Relaxed surfaces of Zr5Sb3Ir (P63/mcm)

Miller indices refer to the conventional cell with roughly a = 8.7 Å, c = 5.8 Å. A slab's termination, or an adsorbate's site, needn't be the most stable one. Unless it was free, the lattice is the bulk crystal's, which may come from another functional.

A (10-10) slab (4 Ir, 12 Sb and 20 Zr atoms), relaxed in r2SCAN:
36
Lattice="5.8403 0 0 0 8.7199 0 0 0 28.4734" pbc="T T F"
Sb 1.46 2.478 7.368
Sb 4.38 6.242 7.368
Zr 0 0 8.139
Zr 2.92 0 8.139
Zr 4.38 3.286 8.48
Zr 1.46 5.433 8.48
Zr 1.46 2.087 10.449
Ir 0 4.36 10.367
Ir 2.92 4.36 10.367
Zr 4.38 6.633 10.449
Sb 4.38 0.98 10.525
Sb 1.46 7.74 10.525
Zr 4.38 3.255 12.428
Zr 1.46 5.465 12.428
Zr 0 0 13.012
Zr 2.92 0 13.012
Sb 1.46 2.643 13.414
Sb 4.38 6.077 13.414
Sb 4.38 1.717 15.06
Sb 1.46 7.003 15.06
Zr 0 4.36 15.462
Zr 2.92 4.36 15.462
Zr 1.46 1.105 16.045
Zr 4.38 7.615 16.045
Sb 1.46 3.38 17.948
Sb 4.38 5.34 17.948
Zr 4.38 2.273 18.024
Zr 1.46 6.447 18.024
Ir 0 0 18.106
Ir 2.92 0 18.106
Zr 1.46 1.074 19.994
Zr 4.38 7.646 19.994
Zr 0 4.36 20.335
Zr 2.92 4.36 20.335
Sb 4.38 1.882 21.105
Sb 1.46 6.838 21.105

A (11-20) slab (6 Ir, 18 Sb and 30 Zr atoms), relaxed in r2SCAN:
54
Lattice="5.8403 0 0 0 15.1033 0 0 0 28.2434" pbc="T T F"
Zr 4.38 0 7.545
Sb 4.38 3.08 8.038
Sb 4.38 12.024 8.038
Zr 1.46 2.12 8.808
Sb 4.38 7.552 8.846
Zr 1.46 12.984 8.808
Ir 0.007 0 9.526
Ir 2.913 0 9.526
Zr 2.938 5.006 9.857
Zr 5.822 5.006 9.857
Zr 2.938 10.097 9.857
Zr 5.822 10.097 9.857
Sb 1.46 7.552 10.512
Zr 4.38 1.916 10.933
Zr 4.38 13.187 10.933
Sb 1.46 2.954 11.522
Sb 1.46 12.149 11.522
Zr 1.46 0 11.94
Zr 4.38 7.552 11.895
Sb 4.38 4.566 12.447
Sb 4.38 10.537 12.447
Zr 1.46 5.625 12.953
Zr 1.46 9.478 12.953
Sb 4.38 0 13.213
Zr 0 2.502 14.122
Zr 2.92 2.502 14.122
Ir 0 7.552 14.122
Ir 2.92 7.552 14.122
Zr 0 12.602 14.122
Zr 2.92 12.602 14.122
Sb 1.46 0 15.031
Zr 4.38 5.625 15.29
Zr 4.38 9.478 15.29
Sb 1.46 4.566 15.797
Sb 1.46 10.537 15.797
Zr 4.38 0 16.303
Zr 1.46 7.552 16.349
Sb 4.38 2.954 16.722
Sb 4.38 12.149 16.722
Zr 1.46 1.916 17.31
Zr 1.46 13.187 17.31
Sb 4.38 7.552 17.732
Zr 0.018 5.006 18.386
Zr 2.902 5.006 18.386
Zr 0.018 10.097 18.386
Zr 2.902 10.097 18.386
Ir 2.927 0 18.717
Ir 5.833 0 18.717
Zr 4.38 2.12 19.436
Sb 1.46 7.552 19.397
Zr 4.38 12.984 19.436
Sb 1.46 3.08 20.206
Sb 1.46 12.024 20.206
Zr 1.46 0 20.699

A (21-30) slab (8 Ir, 24 Sb and 40 Zr atoms), relaxed in r2SCAN:
72
Lattice="5.8403 0 0 0 23.0706 0 0 0 28.0392" pbc="T T F"
Sb 4.38 19.221 7.464
Zr 4.38 16.09 7.577
Zr 1.46 18.348 8.463
Sb 4.38 13.128 8.636
Sb 1.46 0.879 9.045
Zr 0.005 21.352 8.987
Zr 2.915 21.352 8.987
Zr 1.46 14.193 9.199
Ir 0.003 16.407 9.535
Ir 2.917 16.407 9.535
Zr 4.38 1.259 10.228
Sb 4.38 4.381 10.345
Sb 4.38 8.884 10.324
Zr 4.38 18.58 10.533
Zr 2.94 11.546 10.765
Zr 5.82 11.546 10.765
Zr 1.46 3.404 11.014
Sb 1.46 19.675 10.977
Zr 4.38 14.783 11.271
Sb 4.38 21.503 11.557
Zr 2.949 6.607 11.717
Zr 5.811 6.607 11.717
Zr 1.46 16.853 11.899
Zr 1.46 22.575 11.882
Sb 1.46 9.21 11.969
Sb 1.46 13.849 12.03
Ir 2.928 1.692 12.367
Ir 5.833 1.692 12.367
Sb 4.38 17.127 13.126
Sb 4.38 12.46 13.231
Zr 4.38 3.725 13.421
Zr 4.38 9.479 13.376
Zr 2.922 19.767 13.582
Zr 5.839 19.767 13.582
Sb 1.46 4.872 13.665
Zr 1.46 11.449 13.947
Zr 4.38 0.086 14.092
Sb 4.38 6.663 14.374
Zr 0.002 14.839 14.457
Zr 2.919 14.839 14.457
Zr 1.46 7.81 14.618
Zr 1.46 2.056 14.663
Sb 1.46 22.146 14.809
Sb 1.46 17.479 14.914
Ir 0.008 9.844 15.672
Ir 2.912 9.844 15.672
Sb 4.38 20.757 16.01
Sb 4.38 2.325 16.07
Zr 4.38 17.753 16.14
Zr 4.38 12.031 16.158
Zr 0.029 4.929 16.322
Zr 2.891 4.929 16.322
Sb 1.46 13.103 16.482
Zr 1.46 19.823 16.768
Zr 4.38 8.131 17.025
Sb 4.38 14.931 17.063
Zr 0.02 23.06 17.274
Zr 2.9 23.06 17.274
Zr 1.46 16.026 17.506
Sb 1.46 2.652 17.715
Sb 1.46 7.154 17.695
Zr 1.46 10.276 17.811
Ir 2.923 18.199 18.504
Ir 5.837 18.199 18.504
Zr 4.38 20.413 18.84
Sb 4.38 10.656 18.994
Zr 2.925 13.254 19.052
Zr 5.835 13.254 19.052
Sb 1.46 21.478 19.403
Zr 4.38 16.258 19.576
Zr 1.46 18.516 20.462
Sb 1.46 15.385 20.576

A (0001) slab (8 Ir, 24 Sb and 40 Zr atoms), relaxed in r2SCAN:
72
Lattice="8.7199 0 0 0 15.1033 0 0 0 26.6806" pbc="T T F"
Zr 4.347 2.532 7.706
Zr 0.013 10.055 7.692
Ir 4.355 7.548 7.818
Sb 1.675 2.972 8.733
Sb 6.141 4.556 8.705
Sb 0.897 7.508 8.716
Sb 6.07 10.584 8.682
Sb 1.731 12.16 8.713
Sb 5.289 15.076 8.7
Zr 3.311 5.552 9.109
Zr 6.592 7.628 9.118
Zr 3.172 9.461 9.108
Zr 2.239 0.056 9.176
Zr 7.555 1.898 9.189
Zr 7.647 13.151 9.186
Zr 0.001 5.032 10.232
Zr 4.362 12.588 10.228
Zr 4.363 2.499 10.449
Zr 8.716 10.087 10.443
Ir 0.008 15.102 10.429
Ir 4.352 7.549 10.547
Zr 6.45 0.023 11.898
Zr 1.168 1.953 11.904
Sb 7.031 3.011 11.867
Sb 2.604 4.585 11.865
Zr 5.476 5.574 11.919
Sb 7.812 7.52 11.872
Zr 2.089 7.588 11.926
Zr 5.51 9.501 11.919
Sb 2.667 10.564 11.861
Sb 6.953 12.131 11.865
Zr 1.107 13.121 11.907
Sb 3.455 15.053 11.857
Ir 0.004 0.005 13.304
Zr 0.007 5.038 13.317
Zr 4.355 12.583 13.321
Zr 4.353 2.514 13.363
Ir 4.356 7.547 13.377
Zr 0.005 10.072 13.36
Sb 5.268 0.032 14.808
Zr 7.604 1.977 14.762
Sb 1.756 2.967 14.815
Sb 6.049 4.541 14.813
Zr 3.192 5.598 14.776
Zr 6.63 7.529 14.782
Sb 0.905 7.601 14.824
Zr 3.253 9.534 14.773
Sb 6.127 10.524 14.816
Sb 1.693 12.091 14.819
Zr 7.57 13.153 14.761
Zr 2.271 15.067 14.755
Ir 0.008 0.003 16.133
Zr 8.716 5.052 16.232
Zr 4.364 12.568 16.238
Ir 4.352 7.553 16.251
Zr 4.359 2.52 16.449
Zr 8.717 10.067 16.453
Zr 5.525 5.653 17.492
Zr 2.121 7.495 17.505
Zr 5.433 9.504 17.495
Zr 1.049 2 17.572
Zr 1.188 13.194 17.573
Zr 6.487 15.027 17.562
Sb 2.685 4.579 17.948
Sb 3.463 0.043 17.965
Sb 6.939 2.996 17.976
Sb 7.79 7.579 17.98
Sb 2.629 10.495 17.968
Sb 7.01 12.071 17.998
Ir 0.005 0.004 18.863
Zr 0.013 5.02 18.975
Zr 4.347 12.6 18.989
